Relaxed structures: amorphous Si39Al36P25 oxide

A learned potential made each cell by melting and quenching, and DFT then relaxed it at 0 K.

A cell of the glass, with its volume free (Al12O64P8Si13), relaxed in r2SCAN+rVV10:
97
Lattice="11.083 0 0 0 11.083 0 0 0 11.083" pbc="T T T"
Al 4.518 9.436 0.028
Si 7.645 9.657 0.02
O 0.817 6.503 0.095
O 8.985 10.501 0.121
O 5.989 2.221 0.163
O 6.186 10.459 0.233
O 1.408 10.904 0.242
O 3.916 0.137 0.496
P 2.523 0.906 0.537
O 10.327 1.97 0.564
O 1.01 3.887 0.557
Al 5.58 0.782 1.086
Al 1.849 7.437 1.091
O 7.792 8.569 1.19
Si 4.731 6.778 1.308
O 4.89 8.397 1.314
Si 10.888 3.18 1.439
O 9.856 4.394 1.697
O 3.169 6.529 1.677
O 2.414 1.393 1.946
O 0.991 8.588 2.147
O 5.786 6.031 2.24
O 9.65 6.9 2.191
Si 8.616 8.103 2.486
O 5.711 0.752 2.773
O 9.748 9.332 2.845
O 0.229 2.674 2.883
Si 9.746 5.439 2.923
P 0.177 9.446 3.068
O 0.568 10.89 3.096
Al 1.257 1.424 3.338
Al 6.9 6.071 3.562
O 7.589 7.719 3.648
O 8.374 5.138 3.674
O 0.017 5.507 3.879
Si 5.984 0.94 4.334
O 5.949 2.593 4.524
O 0.552 8.913 4.537
O 6.047 5.11 4.833
O 1.798 1.744 4.932
O 7.235 0.203 4.967
O 4.645 0.413 5.203
P 6.285 3.776 5.468
Si 0.172 5.622 5.502
O 9.419 9.393 5.458
P 10.658 8.628 5.743
O 10.473 7.126 5.78
O 7.648 3.502 6.033
Al 8.027 10.248 6.129
O 10.305 4.575 6.184
O 1.608 5.662 6.234
Si 1.588 1.366 6.458
O 5.244 3.696 6.633
O 2.686 0.112 6.65
P 4.212 0.126 6.661
O 0.054 0.793 6.658
Al 8.987 3.988 7.045
O 0.287 9.094 7.027
O 7.199 9.076 7.02
O 4.746 9.945 7.226
O 8.816 0.245 7.279
O 4.747 1.29 7.544
O 1.849 2.396 7.634
P 9.999 1.072 7.7
O 9.64 2.532 7.751
Al 2.073 5.911 7.92
Si 5.056 2.842 7.994
Al 5.965 9.007 8.188
O 8.337 5.011 8.281
O 3.674 6.39 8.373
O 6.208 7.119 8.426
O 9.517 7.949 8.429
O 0.978 7.079 8.508
Si 11.048 8.259 8.471
O 6.462 2.793 8.805
O 3.992 3.463 8.944
Al 7.934 7.504 8.958
O 10.519 0.671 9.079
Al 2.346 3.031 9.156
O 2.61 10.433 9.167
O 1.602 4.652 9.252
Si 4.818 6.95 9.321
O 4.719 8.652 9.529
O 7.321 9.072 9.618
O 0.386 9.259 9.752
Si 8.653 5.081 9.864
O 8.068 1.534 10.047
O 10.211 4.733 10.05
P 7.057 2.616 10.224
P 1.759 9.802 10.167
O 8.191 6.506 10.364
O 2.474 1.928 10.54
Al 9.61 0.878 10.584
O 7.699 3.934 10.642
Si 0.625 5.051 10.57
O 4.931 6.303 10.786
O 2.543 8.763 11.035

A cell of the glass, with its volume free (Al11O65P9Si13), relaxed in r2SCAN+rVV10:
98
Lattice="11.1784 0 0 0 11.1784 0 0 0 11.1784" pbc="T T T"
O 1.505 5.597 0.077
O 4.996 8.056 0.19
O 8.27 6.211 0.27
O 8.323 3.376 0.639
O 10.457 1.476 0.733
P 0.451 4.695 0.724
O 0.982 8.491 0.726
O 2.429 10.665 0.746
P 3.626 0.57 0.923
Si 6.781 3.257 0.992
O 9.451 7.971 1.427
O 4.802 11.033 1.434
O 10.529 5.479 1.469
Si 2.061 9.372 1.629
Si 9.099 6.287 1.674
O 1.112 3.806 1.752
Si 4.772 7.964 1.795
O 2.999 1.612 1.873
O 6.339 4.598 1.887
O 10.034 10.495 1.875
O 3.864 4.281 2.008
P 10.297 0.803 2.084
O 6.608 2.039 2.071
O 3.256 8.421 2.078
Al 2.568 3.187 2.47
O 4.885 6.469 2.461
P 5.058 4.946 2.642
O 5.867 8.799 2.568
Al 10.517 8.918 2.562
O 9.111 1.498 2.788
O 1.153 9.71 2.926
O 8.339 6.077 3.019
O 0.285 1.006 3.061
Si 7.532 1.283 3.139
O 7.334 10.87 3.117
O 11.14 7.229 3.215
Si 6.197 9.898 3.7
O 5.224 4.59 4.113
Al 1.188 11.087 4.131
O 2.51 3.382 4.192
O 9.962 8.94 4.308
O 4.992 10.704 4.374
O 7.304 1.872 4.614
P 10.619 7.565 4.61
Al 8.289 5.733 4.708
O 2.428 0.856 4.856
O 8.67 4.088 4.949
O 6.872 9.002 4.898
Si 2.793 2.313 5.325
O 9.675 6.628 5.32
O 6.846 6.408 5.516
O 0.69 7.635 5.543
O 4.447 2.148 5.636
O 0.856 10.263 5.589
Si 7.947 2.905 5.723
Al 5.218 3.841 5.723
Al 5.013 0.412 5.85
Si 6.543 7.89 5.969
Si 0.962 8.962 6.449
O 6.68 3.489 6.529
O 4.983 8.154 6.59
O 6.53 0.305 6.695
O 9.009 2.115 6.673
O 2.249 2.875 6.809
O 4.021 4.615 6.775
O 2.525 8.591 6.966
O 4.096 10.514 7.035
O 7.565 8.222 7.269
P 3.937 9.052 7.336
O 11.035 9.004 7.6
P 3.09 3.843 7.727
O 10.95 0.773 8.071
Si 9.529 1.528 8.067
Si 6.935 0.201 8.221
O 8.62 0.063 8.354
O 2.117 4.787 8.44
Al 10.526 10.348 8.528
O 3.901 3.023 8.706
P 7.212 8.535 8.716
O 4.118 8.75 8.85
O 6.487 9.866 8.811
O 6.216 1.237 9.15
O 6.29 7.422 9.231
O 9.243 2.437 9.317
O 1.747 7.745 9.621
O 8.457 8.616 9.568
Al 2.256 5.993 9.726
O 3.966 6.228 9.767
Al 4.939 2.166 9.869
Si 4.759 7.577 9.858
O 0.089 9.758 10.031
O 10.64 7.342 10.273
P 0.581 8.352 10.383
O 3.745 1.177 10.701
O 10.969 3.911 10.792
Al 9.657 2.761 10.943
Al 9.041 7.635 10.88
O 5.728 3.184 10.994

A cell of the glass, with its volume free (Al12O64P8Si13), relaxed in r2SCAN+rVV10:
97
Lattice="10.922 0 0 0 10.922 0 0 0 10.922" pbc="T T T"
O 0.558 4.978 0.039
O 10.804 10.858 0.021
P 2.919 7.808 0.138
O 4.081 6.853 0.24
Si 0.228 6.426 0.549
O 5.272 10.44 0.587
O 6.504 2.757 0.821
O 1.617 7.29 0.767
O 3.212 9.104 0.944
O 3.494 4.36 1.008
O 10.611 2.383 1.361
Al 10.87 0.654 1.63
Al 4.414 5.773 1.644
P 4.633 9.555 1.629
O 10.163 6.534 1.761
O 8.193 8.686 1.876
O 5.95 5.051 2.004
Si 6.749 3.661 2.139
O 5.334 8.412 2.202
O 1.513 0.443 2.303
O 9.526 10.806 2.393
O 8.284 3.685 2.533
Al 8.968 7.264 2.724
O 4.045 10.506 2.72
Al 9.936 3.266 2.777
O 3.363 6.519 2.789
P 8.754 9.623 2.962
O 3.504 2.048 3.089
Si 2.811 0.539 3.163
O 0.273 4.362 3.247
O 5.952 2.682 3.314
O 7.995 6.246 3.697
O 9.645 8.614 3.739
O 7.656 10.171 3.897
P 4.581 2.746 3.956
O 10.145 2.116 4.105
O 4.185 4.206 4.166
Si 2.841 6.868 4.218
O 2.301 8.378 4.486
O 2.553 0.114 4.739
Si 0.911 4.461 4.699
O 1.837 5.795 4.828
O 1.766 3.187 5.23
Si 7.415 6.331 5.168
O 4.197 6.753 5.27
O 4.563 9.385 5.322
Si 2.947 9.588 5.343
P 9.719 1.467 5.407
O 4.522 2.094 5.352
O 6.649 7.762 5.407
O 9.944 10.864 5.396
Al 8.133 10.648 5.504
O 8.187 1.535 5.603
Al 4.702 5.053 5.634
O 6.393 5.163 5.636
O 10.63 4.734 5.77
Si 5.186 8.027 5.94
Al 3.059 2.635 6.217
O 8.627 6.378 6.235
O 10.464 2.062 6.589
Si 9.655 5.33 6.847
O 3.689 4.242 6.915
O 2.553 9.442 6.953
O 7.685 9.936 6.975
O 2.329 1.553 7.417
O 4.856 7.874 7.493
O 2.442 6.485 7.586
Al 0.744 2.401 7.733
O 8.886 4.199 7.712
O 1.268 4.024 7.95
Si 2.562 4.965 7.987
O 10.409 6.294 8.001
Al 3.192 7.995 7.987
Al 2.602 10.856 8.149
O 8.977 8.26 8.522
Si 8.137 9.695 8.475
O 0.951 10.522 8.723
O 4.063 10.562 8.932
O 9.372 10.777 8.89
P 9.555 6.989 9.081
O 0.025 1.8 9.282
Si 8.372 4.329 9.256
O 6.814 3.929 9.416
P 10.732 0.252 9.482
O 6.335 1.303 9.518
O 3.162 4.846 9.507
O 8.441 6.019 9.522
O 6.928 9.607 9.468
O 2.659 8.214 9.627
Al 5.582 10.676 9.773
O 4.41 2.864 10.139
Si 6.072 2.695 10.2
O 9.36 3.605 10.239
O 10.475 7.354 10.231
O 1.957 2.865 10.575
P 3.206 3.722 10.599
Al 0.106 3.288 10.781

A cell of the glass, with its volume free (Al12O64P8Si13), relaxed in r2SCAN+rVV10:
97
Lattice="11.0432 0 0 0 11.0432 0 0 0 11.0432" pbc="T T T"
O 11.02 2.495 0.012
O 2.409 2.916 0.12
P 3.911 3.213 0.167
P 6.155 6.725 0.245
O 7.53 7.383 0.354
P 1.198 1.897 0.549
O 6.017 0.861 0.855
O 6.321 5.329 0.967
O 5.126 7.584 1.049
Al 1.332 6.281 1.483
O 4.457 3.005 1.578
O 8.14 9.719 1.821
O 10.897 5.396 1.874
Al 8.169 7.969 1.942
O 8.924 0.998 2.004
O 1.384 1.779 2.036
O 1.223 7.952 1.992
O 10.615 10.137 2.033
Al 5.684 1.889 2.177
O 7.087 3.077 2.244
Si 6.923 4.71 2.351
O 8.496 5.304 2.419
O 2.488 5.508 2.503
P 9.173 10.627 2.458
O 9.73 7.765 2.682
Si 5.297 8.042 2.656
Si 0.019 8.679 2.696
P 9.921 4.806 2.789
O 5.226 9.621 2.841
O 9.921 3.32 2.865
O 6.811 7.492 2.967
Al 8.54 2.293 3.095
O 3.137 11.039 3.401
O 4.164 7.258 3.454
Al 2.04 1.342 3.6
O 6.189 5.1 3.68
O 5.606 1.047 3.8
Si 3.054 6.15 3.845
Si 4.593 10.694 3.892
O 9.18 10.576 3.989
O 3.226 2.565 4.084
O 10.277 5.256 4.287
O 0.397 9.106 4.326
O 0.683 0.96 4.56
O 7.932 2.269 4.663
O 1.888 6.94 4.68
Al 6.584 6.448 4.769
O 3.671 5.073 4.883
O 8.342 6.632 4.99
Al 10.641 10.812 5.023
Si 3.612 3.504 5.285
O 5.908 7.92 5.279
Al 6.497 1.706 5.373
P 9.639 6.115 5.425
Si 0.974 7.99 5.447
O 4.734 10.216 5.419
O 5.299 3.196 5.842
O 10.614 7.182 5.815
O 6.404 5.464 6.253
Si 5.241 8.911 6.315
O 2.788 3.219 6.575
O 10.157 10.642 6.623
O 9.501 5.2 6.67
O 6.675 0.796 6.792
O 1.416 8.585 6.814
P 5.959 4.235 6.958
O 4.041 8.262 7.112
O 6.308 9.359 7.432
O 7.096 3.44 7.518
O 0.211 3.643 7.454
Al 1.821 3.023 7.946
P 10.332 4.704 7.949
O 4.886 4.575 7.969
Si 6.836 10.762 7.984
Si 9.729 0.163 8.065
O 9.376 1.734 8.071
Al 2.655 8.529 8.051
O 1.838 1.429 8.527
O 0.112 5.929 8.453
O 8.336 10.486 8.521
Al 8.263 2.83 8.742
O 9.271 4.322 8.933
O 2.29 4.46 8.921
O 2.778 6.841 8.886
O 2.336 9.852 9.097
O 10.894 10.817 9.133
Al 4.16 5.551 9.232
Si 1.426 0.11 9.347
O 5.944 0.204 9.27
Si 1.535 5.824 9.335
O 5.596 6.518 9.905
O 7.27 2.378 10.069
O 4.619 2.268 10.217
Si 6.059 1.37 10.372
O 4.076 4.648 10.77
O 1.248 6.11 10.839
O 1.627 0.534 10.96
